Relaxed structures: Im-3m Na(110) on P63/mmc Ti3Al(20-21)

5 cells of Na(110) on 1 of Ti3Al(20-21), with [1-10] along [1-210]; the film is strained by +0.4% and −3.0% in the plane and +0.8% along its normal. The learned potential PET-MAD placed the film on the substrate, for up to three pairs of terminations. DFT then relaxed up to 6 Å on each side of the interface, with the rest of the substrate held and the rest of the film rigid, and the same atoms of each slab alone.

The interface (12 Al, 20 Na and 36 Ti atoms), relaxed in r2SCAN+rVV10:
68
Lattice="5.7405 0 0 2.8702 10.4991 0 0 0 35.84" pbc="T T F"
Al 2.869 1.094 6.551
Ti 5.739 1.16 6.576
Ti 4.312 6.392 6.561
Ti 7.16 6.392 6.562
Ti 2.866 3.964 6.845
Al 5.736 4.008 6.865
Ti 4.277 9.243 6.923
Ti 7.197 9.244 6.925
Ti 1.403 2.34 8.624
Ti 4.338 2.34 8.626
Ti 2.872 7.585 8.679
Al 5.74 7.588 8.668
Ti 4.323 5.169 9.047
Al 2.87 10.42 9.044
Ti 5.741 10.381 9.029
Ti 1.414 5.169 9.051
Ti 4.282 8.764 10.834
Ti 7.199 8.764 10.835
Ti 2.871 3.537 10.895
Al 5.74 3.521 10.862
Ti 1.405 1.101 11.236
Ti 4.335 1.101 11.236
Al 2.87 6.342 11.221
Ti 5.74 6.326 11.191
Ti 1.456 4.688 13.035
Ti 4.28 4.687 13.036
Al 2.873 9.947 13.027
Ti 5.743 9.965 13.063
Ti 5.74 2.248 13.377
Al 2.866 2.271 13.406
Ti 4.288 7.524 13.419
Ti 7.208 7.525 13.426
Ti 1.459 0.618 15.213
Ti 4.272 0.618 15.212
Al 2.879 5.89 15.231
Ti 5.741 5.911 15.299
Ti 2.881 8.702 15.542
Ti 1.467 3.476 15.612
Ti 4.262 3.468 15.61
Al 5.743 8.698 15.614
Ti 7.231 7.031 17.344
Al 2.869 1.789 17.402
Ti 5.722 1.836 17.395
Ti 4.254 7.045 17.401
Ti 2.851 4.592 17.669
Ti 4.337 9.893 17.68
Ti 7.213 9.853 17.681
Al 5.712 4.71 17.824
Na 0.958 3.047 20.342
Na 6.428 7.385 20.297
Na 3.687 1.067 20.374
Na 3.758 5.451 20.541
Na 3.473 9.257 20.579
Na 0.745 1.032 23.436
Na 3.637 3.126 23.418
Na 6.519 5.219 23.384
Na 6.463 9.398 23.41
Na 3.62 7.303 23.596
Na 3.587 1.012 26.507
Na 6.457 3.112 26.507
Na 3.587 5.212 26.507
Na 6.457 7.312 26.507
Na 3.587 9.412 26.507
Na 0.717 1.016 29.486
Na 3.587 3.116 29.486
Na 6.457 5.216 29.486
Na 3.587 7.316 29.486
Na 6.457 9.416 29.486

The slab of P63/mmc Ti3Al(20-21) alone (12 Al and 36 Ti atoms), relaxed in r2SCAN+rVV10:
48
Lattice="5.7405 0 0 2.8702 10.4991 0 0 0 25.6" pbc="T T F"
Al 2.869 1.094 7.223
Ti 5.739 1.16 7.248
Ti 4.312 6.392 7.233
Ti 7.16 6.392 7.235
Ti 2.866 3.964 7.518
Al 5.736 4.008 7.537
Ti 4.277 9.243 7.595
Ti 7.197 9.244 7.597
Ti 1.403 2.34 9.296
Ti 4.338 2.34 9.299
Al 5.74 7.588 9.341
Ti 2.872 7.585 9.351
Ti 1.414 5.169 9.723
Ti 4.323 5.169 9.719
Al 2.87 10.42 9.717
Ti 5.741 10.381 9.702
Al 5.74 3.521 11.535
Ti 4.282 8.764 11.506
Ti 7.199 8.764 11.507
Ti 2.871 3.537 11.567
Ti 1.405 1.101 11.908
Ti 4.335 1.101 11.908
Al 2.87 6.342 11.893
Ti 5.74 6.326 11.863
Ti 1.464 4.689 13.703
Ti 4.275 4.687 13.703
Al 2.874 9.948 13.701
Ti 5.743 9.97 13.733
Ti 5.74 2.249 14.054
Al 2.869 2.273 14.088
Ti 4.283 7.53 14.097
Ti 7.207 7.533 14.097
Ti 1.46 0.618 15.876
Ti 4.28 0.616 15.877
Al 2.874 5.884 15.904
Ti 5.744 5.931 15.933
Ti 2.875 8.702 16.234
Ti 1.473 3.472 16.314
Ti 4.271 3.469 16.314
Al 5.742 8.717 16.3
Ti 4.259 7.017 18.023
Ti 7.226 7.018 18.021
Al 2.871 1.777 18.08
Ti 5.738 1.816 18.065
Ti 2.873 4.6 18.386
Al 5.743 4.71 18.44
Ti 4.292 9.908 18.387
Ti 7.184 9.907 18.394

The strained slab of Im-3m Na(110) alone (20 Na atoms), relaxed in r2SCAN+rVV10:
20
Lattice="5.7405 0 0 2.8702 10.4991 0 0 0 22.4" pbc="T T F"
Na 3.579 1 6.773
Na 6.447 3.099 6.779
Na 3.583 5.198 6.785
Na 6.449 7.297 6.772
Na 3.578 9.394 6.786
Na 0.693 1.001 9.696
Na 3.568 3.095 9.698
Na 6.438 5.2 9.693
Na 3.57 7.296 9.701
Na 6.435 9.398 9.697
Na 3.565 0.999 12.648
Na 6.435 3.099 12.648
Na 3.565 5.199 12.648
Na 6.435 7.299 12.648
Na 3.565 9.399 12.648
Na 0.695 1.003 15.628
Na 3.565 3.103 15.628
Na 6.435 5.203 15.628
Na 3.565 7.303 15.628
Na 6.435 9.403 15.628
